Relaxed structures from a DFT study of Mo on Cu's site at the 1/2⟨110⟩ 60° dislocation in Cu (Fm-3m)

They can include metastable forms and reference structures, such as a clean host or a free molecule. Learned potentials proposed many of the starting structures, and made any amorphous part.

The defect in the dipole's cell (Cu629Mo), relaxed in PBEsol with the first 420 atoms held:
630
Lattice="38.3183 0 -0.6299 1.134 24.7042 0.6525 0 0 7.559" pbc="T T T"
Cu 37.302 9.267 -0.253
Cu 34.447 11.239 -0.177
Cu 31.819 0.883 -0.057
Cu 28.772 2.868 -0.083
Cu 25.798 4.902 -0.086
Cu 21.376 4.965 -0.121
Cu 16.905 5.121 -0.135
Cu 22.924 6.986 -0.073
Cu 27.272 6.958 -0.053
Cu 31.613 7.018 -0.056
Cu 18.603 7.118 -0.092
Cu 35.933 7.139 -0.117
Cu 33.022 9.123 -0.106
Cu 30.176 11.139 -0.064
Cu 31.607 13.244 -0.091
Cu 36.321 1.027 0.007
Cu 33.232 2.956 -0.027
Cu 37.722 3.107 0.033
Cu 30.205 4.933 -0.049
Cu 34.618 5.036 -0.019
Cu 24.434 9.028 -0.037
Cu 28.729 9.04 -0.048
Cu 20.152 9.137 -0.045
Cu 1.882 7.311 0.271
Cu 33.239 19.514 0.436
Cu 31.522 23.528 0.525
Cu 34.638 21.572 0.59
Cu 36.044 23.65 0.636
Cu 2.519 1.179 0.718
Cu 0.779 5.183 0.729
Cu 37.773 19.651 0.664
Cu 39.147 21.733 0.676
Cu 3.948 3.23 0.837
Cu 36.519 17.538 0.844
Cu 7.054 1.239 0.867
Cu 38.01 13.446 0.908
Cu 11.574 1.232 0.953
Cu 8.514 3.272 1.002
Cu 5.376 5.264 1.049
Cu 36.582 11.314 0.997
Cu 35.155 15.408 1.004
Cu 13.071 3.241 1.051
Cu 19.151 5.034 1.129
Cu 14.624 5.216 1.125
Cu 9.965 5.306 1.124
Cu 38.073 7.225 1.056
Cu 35.164 9.186 1.094
Cu 33.741 13.292 1.095
Cu 29.57 0.842 1.157
Cu 34.068 0.947 1.237
Cu 31.001 2.902 1.207
Cu 23.59 4.921 1.154
Cu 28.002 4.907 1.194
Cu 32.408 4.977 1.225
Cu 20.756 7.04 1.176
Cu 25.098 6.959 1.198
Cu 29.444 6.98 1.209
Cu 33.777 7.071 1.185
Cu 16.478 7.215 1.163
Cu 8.213 7.37 1.197
Cu 12.332 7.409 1.169
Cu 26.582 9.021 1.222
Cu 22.288 9.067 1.22
Cu 30.876 9.075 1.191
Cu 18.027 9.23 1.212
Cu 13.807 9.441 1.219
Cu 9.595 9.493 1.25
Cu 28.043 11.108 1.226
Cu 32.311 11.181 1.15
Cu 32.265 17.403 1.168
Cu 35.471 3.026 1.258
Cu 36.843 5.107 1.274
Cu 5.38 9.435 1.33
Cu 6.79 11.538 1.327
Cu 15.279 11.455 1.26
Cu 11.032 11.574 1.276
Cu 8.23 13.638 1.325
Cu 12.496 13.624 1.302
Cu 9.696 15.72 1.333
Cu 6.839 17.767 1.347
Cu 3.883 19.775 1.335
Cu 2.234 23.81 1.326
Cu 4.005 7.338 1.35
Cu 2.533 11.462 1.442
Cu 3.964 13.57 1.393
Cu 1.111 15.571 1.445
Cu 5.401 15.675 1.358
Cu 2.503 17.683 1.365
Cu 11.186 17.778 1.36
Cu 8.288 19.837 1.367
Cu 5.296 21.849 1.355
Cu 9.753 21.882 1.421
Cu 6.732 23.905 1.412
Cu 1.119 9.351 1.524
Cu 11.227 23.913 1.505
Cu 32.362 21.517 1.75
Cu 0.26 1.11 1.93
Cu 35.528 19.575 1.856
Cu 36.899 21.653 1.904
Cu 33.785 23.576 1.852
Cu 38.3 23.733 1.927
Cu 1.669 3.186 1.986
Cu 38.663 17.619 2.031
Cu 4.785 1.219 2.052
Cu 9.318 1.248 2.18
Cu 6.231 3.251 2.2
Cu 3.078 5.236 2.17
Cu 38.716 11.397 2.162
Cu 37.29 15.494 2.156
Cu 34.39 17.446 2.242
Cu 10.794 3.279 2.294
Cu 37.302 9.267 2.267
Cu 34.447 11.239 2.343
Cu 35.876 13.363 2.262
Cu 28.772 2.868 2.437
Cu 25.798 4.902 2.434
Cu 21.376 4.965 2.399
Cu 16.905 5.121 2.384
Cu 7.662 5.286 2.365
Cu 12.299 5.29 2.387
Cu 22.924 6.986 2.447
Cu 18.603 7.118 2.427
Cu 35.933 7.139 2.403
Cu 14.389 7.326 2.424
Cu 10.282 7.41 2.438
Cu 33.022 9.123 2.414
Cu 31.607 13.244 2.429
Cu 33.018 15.344 2.383
Cu 31.819 0.883 2.463
Cu 36.321 1.027 2.526
Cu 33.232 2.956 2.492
Cu 30.205 4.933 2.47
Cu 34.618 5.036 2.501
Cu 27.272 6.958 2.466
Cu 31.613 7.018 2.463
Cu 6.117 7.343 2.503
Cu 24.434 9.028 2.483
Cu 28.729 9.04 2.472
Cu 20.152 9.137 2.475
Cu 15.915 9.339 2.473
Cu 7.49 9.461 2.54
Cu 11.7 9.499 2.49
Cu 30.176 11.139 2.456
Cu 13.156 11.537 2.525
Cu 37.722 3.107 2.552
Cu 4.665 11.505 2.634
Cu 8.911 11.566 2.556
Cu 6.098 13.609 2.611
Cu 10.362 13.648 2.569
Cu 7.548 15.706 2.6
Cu 11.843 15.705 2.593
Cu 4.669 17.732 2.61
Cu 9.011 17.784 2.611
Cu 1.675 19.72 2.579
Cu 6.086 19.815 2.609
Cu 10.493 19.836 2.647
Cu 3.066 21.799 2.589
Cu 7.524 21.876 2.647
Cu 4.482 23.87 2.623
Cu 3.256 9.406 2.669
Cu 1.828 13.517 2.715
Cu 3.254 15.63 2.651
Cu 8.982 23.918 2.724
Cu 1.882 7.311 2.79
Cu 33.239 19.514 2.956
Cu 31.522 23.528 3.045
Cu 34.638 21.572 3.11
Cu 2.519 1.179 3.238
Cu 0.779 5.183 3.249
Cu 37.773 19.651 3.183
Cu 39.147 21.733 3.195
Cu 36.044 23.65 3.156
Cu 7.054 1.239 3.387
Cu 3.948 3.23 3.357
Cu 38.01 13.446 3.427
Cu 36.519 17.538 3.364
Cu 11.574 1.232 3.472
Cu 8.514 3.272 3.521
Cu 36.582 11.314 3.517
Cu 35.155 15.408 3.524
Cu 13.071 3.241 3.571
Cu 19.151 5.034 3.649
Cu 14.624 5.216 3.644
Cu 5.376 5.264 3.569
Cu 9.965 5.306 3.644
Cu 38.073 7.225 3.576
Cu 35.164 9.186 3.614
Cu 33.741 13.292 3.615
Cu 29.57 0.842 3.676
Cu 31.001 2.902 3.727
Cu 23.59 4.921 3.674
Cu 28.002 4.907 3.713
Cu 32.408 4.977 3.744
Cu 20.756 7.04 3.696
Cu 25.098 6.959 3.718
Cu 29.444 6.98 3.729
Cu 33.777 7.071 3.705
Cu 16.478 7.215 3.683
Cu 8.213 7.37 3.717
Cu 12.332 7.409 3.689
Cu 26.582 9.021 3.741
Cu 22.288 9.067 3.739
Cu 30.876 9.075 3.711
Cu 18.027 9.23 3.732
Cu 13.807 9.441 3.739
Cu 28.043 11.108 3.746
Cu 32.311 11.181 3.669
Cu 32.265 17.403 3.688
Cu 34.068 0.947 3.757
Cu 35.471 3.026 3.777
Cu 36.843 5.107 3.793
Cu 5.38 9.435 3.849
Cu 9.595 9.493 3.769
Cu 6.79 11.538 3.847
Cu 15.279 11.455 3.779
Cu 11.032 11.574 3.796
Cu 8.23 13.638 3.844
Cu 12.496 13.624 3.822
Cu 2.234 23.81 3.846
Cu 4.005 7.338 3.87
Cu 3.964 13.57 3.913
Cu 5.401 15.675 3.878
Cu 9.696 15.72 3.853
Cu 2.503 17.683 3.885
Cu 6.839 17.767 3.866
Cu 11.186 17.778 3.88
Cu 3.883 19.775 3.854
Cu 8.288 19.837 3.887
Cu 5.296 21.849 3.875
Cu 9.753 21.882 3.941
Cu 6.732 23.905 3.932
Cu 1.119 9.351 4.043
Cu 2.533 11.462 3.961
Cu 1.111 15.571 3.965
Cu 11.227 23.913 4.024
Cu 32.362 21.517 4.27
Cu 0.26 1.11 4.449
Cu 35.528 19.575 4.376
Cu 36.899 21.653 4.424
Cu 33.785 23.576 4.372
Cu 38.3 23.733 4.447
Cu 1.669 3.186 4.505
Cu 38.663 17.619 4.55
Cu 4.785 1.219 4.571
Cu 9.318 1.248 4.7
Cu 6.231 3.251 4.719
Cu 3.078 5.236 4.69
Cu 38.716 11.397 4.681
Cu 37.29 15.494 4.676
Cu 10.794 3.279 4.814
Cu 37.302 9.267 4.786
Cu 35.876 13.363 4.781
Cu 34.39 17.446 4.762
Cu 21.376 4.965 4.919
Cu 16.905 5.121 4.904
Cu 7.662 5.286 4.885
Cu 12.299 5.29 4.907
Cu 18.603 7.118 4.947
Cu 35.933 7.139 4.922
Cu 14.389 7.326 4.943
Cu 33.022 9.123 4.934
Cu 34.447 11.239 4.862
Cu 31.607 13.244 4.948
Cu 33.018 15.344 4.902
Cu 31.819 0.883 4.982
Cu 36.321 1.027 5.046
Cu 28.772 2.868 4.956
Cu 33.232 2.956 5.012
Cu 25.798 4.902 4.953
Cu 30.205 4.933 4.99
Cu 34.618 5.036 5.02
Cu 22.924 6.986 4.966
Cu 27.272 6.958 4.986
Cu 31.613 7.018 4.983
Cu 6.117 7.343 5.022
Cu 10.282 7.41 4.958
Cu 24.434 9.028 5.003
Cu 28.729 9.04 4.992
Cu 20.152 9.137 4.994
Cu 15.915 9.339 4.992
Cu 11.7 9.499 5.01
Cu 30.176 11.139 4.975
Cu 13.156 11.537 5.045
Cu 37.722 3.107 5.072
Cu 7.49 9.461 5.06
Cu 8.911 11.566 5.076
Cu 6.098 13.609 5.131
Cu 10.362 13.648 5.089
Cu 7.548 15.706 5.12
Cu 11.843 15.705 5.113
Cu 4.669 17.732 5.129
Cu 9.011 17.784 5.13
Cu 1.675 19.72 5.099
Cu 6.086 19.815 5.129
Cu 3.066 21.799 5.109
Cu 4.482 23.87 5.142
Cu 3.256 9.406 5.188
Cu 4.665 11.505 5.153
Cu 1.828 13.517 5.234
Cu 3.254 15.63 5.17
Cu 10.493 19.836 5.167
Cu 7.524 21.876 5.167
Cu 8.982 23.918 5.244
Cu 1.882 7.311 5.31
Cu 33.239 19.514 5.476
Cu 34.638 21.571 5.63
Cu 31.522 23.528 5.564
Cu 37.773 19.651 5.703
Cu 39.147 21.733 5.715
Cu 36.044 23.65 5.675
Cu 2.519 1.179 5.758
Cu 0.779 5.183 5.768
Cu 7.054 1.239 5.907
Cu 3.948 3.23 5.877
Cu 38.01 13.446 5.947
Cu 36.519 17.538 5.883
Cu 11.574 1.232 5.992
Cu 8.514 3.272 6.041
Cu 36.582 11.314 6.036
Cu 35.155 15.408 6.043
Cu 13.071 3.241 6.09
Cu 5.376 5.264 6.088
Cu 38.073 7.225 6.096
Cu 35.164 9.186 6.133
Cu 33.741 13.292 6.134
Cu 29.57 0.842 6.196
Cu 31.001 2.902 6.247
Cu 23.59 4.921 6.194
Cu 28.002 4.907 6.233
Cu 19.151 5.034 6.168
Cu 14.624 5.216 6.164
Cu 9.965 5.306 6.164
Cu 20.756 7.04 6.215
Cu 25.098 6.959 6.237
Cu 29.444 6.98 6.249
Cu 33.777 7.071 6.224
Cu 16.478 7.215 6.202
Cu 8.213 7.37 6.236
Cu 12.332 7.409 6.209
Cu 30.876 9.075 6.231
Cu 32.311 11.181 6.189
Cu 32.265 17.403 6.207
Cu 34.068 0.947 6.277
Cu 35.471 3.026 6.297
Cu 32.408 4.977 6.264
Cu 36.843 5.107 6.313
Cu 26.582 9.021 6.261
Cu 22.288 9.067 6.259
Cu 18.027 9.23 6.251
Cu 13.807 9.441 6.258
Cu 9.595 9.493 6.289
Cu 28.043 11.108 6.265
Cu 15.279 11.455 6.299
Cu 11.032 11.574 6.316
Cu 12.496 13.624 6.342
Cu 4.005 7.338 6.389
Cu 5.38 9.435 6.369
Cu 6.79 11.538 6.367
Cu 3.964 13.57 6.433
Cu 8.23 13.638 6.364
Cu 5.401 15.675 6.397
Cu 9.696 15.72 6.373
Cu 2.503 17.683 6.404
Cu 6.839 17.767 6.386
Cu 11.186 17.778 6.4
Cu 3.883 19.775 6.374
Cu 8.288 19.837 6.406
Cu 5.296 21.849 6.395
Cu 2.234 23.81 6.365
Cu 2.533 11.462 6.481
Cu 1.111 15.571 6.484
Cu 9.753 21.882 6.461
Cu 6.732 23.905 6.452
Cu 11.227 23.913 6.544
Cu 1.119 9.351 6.563
Cu 32.362 21.517 6.789
Cu 35.528 19.575 6.895
Cu 36.899 21.653 6.944
Cu 33.785 23.576 6.892
Cu 0.26 1.11 6.969
Cu 1.669 3.186 7.025
Cu 38.3 23.733 6.966
Cu 4.785 1.219 7.091
Cu 38.663 17.619 7.07
Cu 9.318 1.248 7.22
Cu 6.231 3.251 7.239
Cu 3.078 5.236 7.209
Cu 38.716 11.397 7.201
Cu 37.29 15.494 7.196
Cu 10.794 3.279 7.334
Cu 35.876 13.363 7.301
Cu 34.39 17.446 7.281
Cu 7.662 5.286 7.405
Cu 12.299 5.29 7.426
Cu 33.018 15.344 7.422
Cu 6.117 7.343 7.542
Cu 14.389 7.326 7.463
Cu 10.282 7.41 7.478
Cu 15.915 9.339 7.512
Cu 11.7 9.499 7.53
Cu 7.49 9.461 7.58
Cu 13.156 11.537 7.565
Cu 8.911 11.566 7.595
Cu 10.362 13.648 7.61
Cu 7.548 15.706 7.64
Cu 11.843 15.705 7.633
Cu 4.669 17.732 7.649
Cu 1.675 19.72 7.619
Cu 6.086 19.815 7.648
Cu 3.066 21.799 7.628
Cu 3.256 9.406 7.708
Cu 4.665 11.505 7.673
Cu 6.098 13.609 7.651
Cu 3.254 15.63 7.69
Cu 9.011 17.784 7.651
Cu 10.493 19.836 7.686
Cu 7.524 21.876 7.688
Cu 4.482 23.87 7.662
Cu 1.828 13.517 7.754
Cu 8.982 23.918 7.763
Cu 18.34 0.992 -0.262
Cu 27.323 0.828 -0.153
Cu 22.835 0.851 -0.225
Cu 19.851 2.973 -0.182
Cu 24.317 2.869 -0.145
Cu 25.913 11.093 -0.015
Cu 21.646 11.153 -0.003
Cu 23.119 13.178 0.029
Cu 27.359 13.184 -0.006
Cu 28.776 15.287 0.006
Cu 30.15 17.398 0.035
Cu 24.565 15.244 0.06
Cu 20.343 15.347 0.082
Cu 25.964 17.347 0.112
Cu 21.857 17.301 0.161
Cu 24.085 19.455 0.18
Cu 28.663 19.46 0.205
Cu 20.964 21.575 0.248
Cu 25.544 21.478 0.278
Cu 22.482 23.553 0.334
Cu 30.085 21.495 0.383
Cu 26.997 23.504 0.395
Cu 20.589 0.907 1.013
Cu 16.083 1.09 0.984
Cu 25.072 0.824 1.065
Cu 22.088 2.905 1.093
Cu 26.543 2.857 1.145
Cu 17.602 3.064 1.064
Cu 29.481 13.209 1.22
Cu 30.89 15.31 1.211
Cu 23.781 11.1 1.251
Cu 19.517 11.242 1.256
Cu 20.989 13.246 1.296
Cu 25.241 13.168 1.277
Cu 16.751 13.471 1.299
Cu 22.465 15.234 1.346
Cu 26.669 15.261 1.3
Cu 18.239 15.487 1.343
Cu 13.985 15.659 1.337
Cu 23.912 17.325 1.386
Cu 28.046 17.38 1.353
Cu 19.78 17.495 1.393
Cu 15.521 17.684 1.382
Cu 26.381 19.444 1.441
Cu 21.697 19.479 1.447
Cu 17.134 19.689 1.431
Cu 12.7 19.812 1.405
Cu 30.943 19.48 1.535
Cu 23.239 21.476 1.513
Cu 18.692 21.665 1.491
Cu 14.211 21.823 1.468
Cu 15.711 23.818 1.547
Cu 27.808 21.478 1.576
Cu 24.727 23.498 1.618
Cu 20.216 23.635 1.58
Cu 29.257 23.508 1.711
Cu 13.826 1.178 2.231
Cu 22.831 0.847 2.294
Cu 18.332 1.008 2.255
Cu 19.852 2.97 2.338
Cu 15.343 3.156 2.319
Cu 27.32 0.824 2.367
Cu 24.316 2.869 2.375
Cu 25.913 11.092 2.504
Cu 21.646 11.153 2.515
Cu 17.396 11.349 2.516
Cu 27.36 13.183 2.514
Cu 28.775 15.287 2.526
Cu 23.123 13.163 2.551
Cu 18.868 13.36 2.557
Cu 14.626 13.561 2.56
Cu 24.568 15.242 2.582
Cu 20.349 15.363 2.6
Cu 16.117 15.583 2.601
Cu 21.859 17.353 2.648
Cu 25.964 17.351 2.635
Cu 30.152 17.397 2.554
Cu 17.667 17.604 2.648
Cu 13.357 17.744 2.631
Cu 24.048 19.439 2.691
Cu 28.669 19.46 2.724
Cu 19.387 19.598 2.688
Cu 14.906 19.761 2.679
Cu 16.444 21.754 2.741
Cu 11.982 21.865 2.709
Cu 25.518 21.46 2.797
Cu 20.959 21.554 2.757
Cu 17.961 23.731 2.82
Cu 13.467 23.882 2.791
Cu 30.085 21.495 2.903
Cu 22.473 23.539 2.853
Cu 26.988 23.495 2.913
Cu 20.589 0.908 3.533
Cu 16.082 1.091 3.505
Cu 25.072 0.824 3.583
Cu 22.087 2.906 3.612
Cu 17.603 3.061 3.588
Cu 26.544 2.858 3.663
Cu 29.48 13.21 3.739
Cu 30.889 15.311 3.731
Cu 23.782 11.098 3.776
Cu 19.517 11.242 3.775
Cu 20.99 13.248 3.814
Cu 25.241 13.168 3.796
Cu 16.751 13.471 3.819
Cu 22.464 15.244 3.845
Cu 26.67 15.261 3.821
Cu 18.239 15.487 3.862
Cu 13.985 15.659 3.857
Cu 23.912 17.323 3.905
Cu 28.047 17.38 3.87
Cu 19.779 17.495 3.909
Cu 15.521 17.684 3.9
Cu 21.693 19.472 3.926
Cu 17.135 19.689 3.944
Cu 12.699 19.812 3.927
Cu 26.384 19.442 3.952
Cu 23.231 21.471 4.036
Cu 18.692 21.667 4.006
Cu 14.21 21.823 3.99
Cu 30.942 19.481 4.056
Cu 27.808 21.477 4.092
Cu 24.725 23.497 4.135
Cu 20.212 23.647 4.083
Cu 15.711 23.817 4.068
Cu 29.257 23.508 4.23
Cu 22.832 0.852 4.813
Cu 18.338 0.994 4.777
Cu 13.827 1.177 4.751
Cu 15.341 3.158 4.839
Cu 27.323 0.826 4.885
Cu 24.316 2.869 4.894
Cu 19.851 2.972 4.857
Cu 25.913 11.094 5.023
Cu 21.647 11.153 5.034
Cu 17.397 11.349 5.036
Cu 27.359 13.185 5.034
Cu 28.776 15.287 5.046
Cu 23.118 13.18 5.069
Cu 18.867 13.356 5.077
Cu 14.626 13.561 5.079
Cu 24.566 15.241 5.104
Cu 20.343 15.348 5.118
Cu 16.118 15.583 5.12
Cu 21.857 17.31 5.14
Cu 30.15 17.398 5.073
Cu 25.964 17.347 5.159
Cu 17.665 17.601 5.17
Cu 13.357 17.744 5.15
Cu 24.091 19.453 5.2
Cu 28.664 19.46 5.243
Cu 19.386 19.604 5.201
Cu 14.917 19.761 5.199
Cu 11.979 21.866 5.229
Cu 25.543 21.475 5.313
Cu 20.957 21.59 5.261
Cu 16.449 21.752 5.262
Cu 17.963 23.728 5.341
Cu 13.468 23.881 5.311
Cu 30.085 21.495 5.422
Cu 26.997 23.501 5.431
Cu 22.479 23.555 5.372
Cu 16.082 1.092 6.024
Cu 25.086 0.838 6.104
Cu 20.59 0.912 6.054
Cu 22.088 2.907 6.133
Cu 17.604 3.057 6.107
Cu 26.549 2.864 6.184
Cu 23.78 11.104 6.292
Cu 19.517 11.242 6.294
Cu 20.99 13.245 6.334
Cu 25.241 13.166 6.316
Cu 29.481 13.21 6.259
Cu 16.747 13.467 6.338
Cu 26.668 15.262 6.341
Cu 30.891 15.311 6.251
Cu 22.46 15.251 6.374
Cu 18.236 15.482 6.382
Cu 13.986 15.659 6.377
Cu 23.891 17.346 6.425
Cu 28.048 17.379 6.392
Cu 19.79 17.495 6.429
Cu 15.517 17.684 6.421
Cu 12.702 19.812 6.445
Cu 26.387 19.444 6.477
Mo 21.728 19.472 6.466
Cu 17.143 19.688 6.467
Cu 18.7 21.664 6.529
Cu 14.208 21.824 6.508
Cu 30.941 19.48 6.576
Cu 23.283 21.522 6.555
Cu 27.814 21.48 6.614
Cu 20.221 23.637 6.614
Cu 15.712 23.817 6.587
Cu 24.753 23.526 6.657
Cu 29.258 23.509 6.75
Cu 13.827 1.177 7.27
Cu 15.342 3.157 7.359
Cu 17.396 11.349 7.556
Cu 18.867 13.356 7.596
Cu 14.627 13.562 7.6
Cu 16.119 15.585 7.641
Cu 17.666 17.602 7.686
Cu 13.357 17.744 7.672
Cu 19.386 19.602 7.737
Cu 14.916 19.761 7.718
Cu 11.979 21.866 7.749
Cu 16.449 21.752 7.779
Cu 13.468 23.881 7.831
Cu 17.964 23.728 7.859
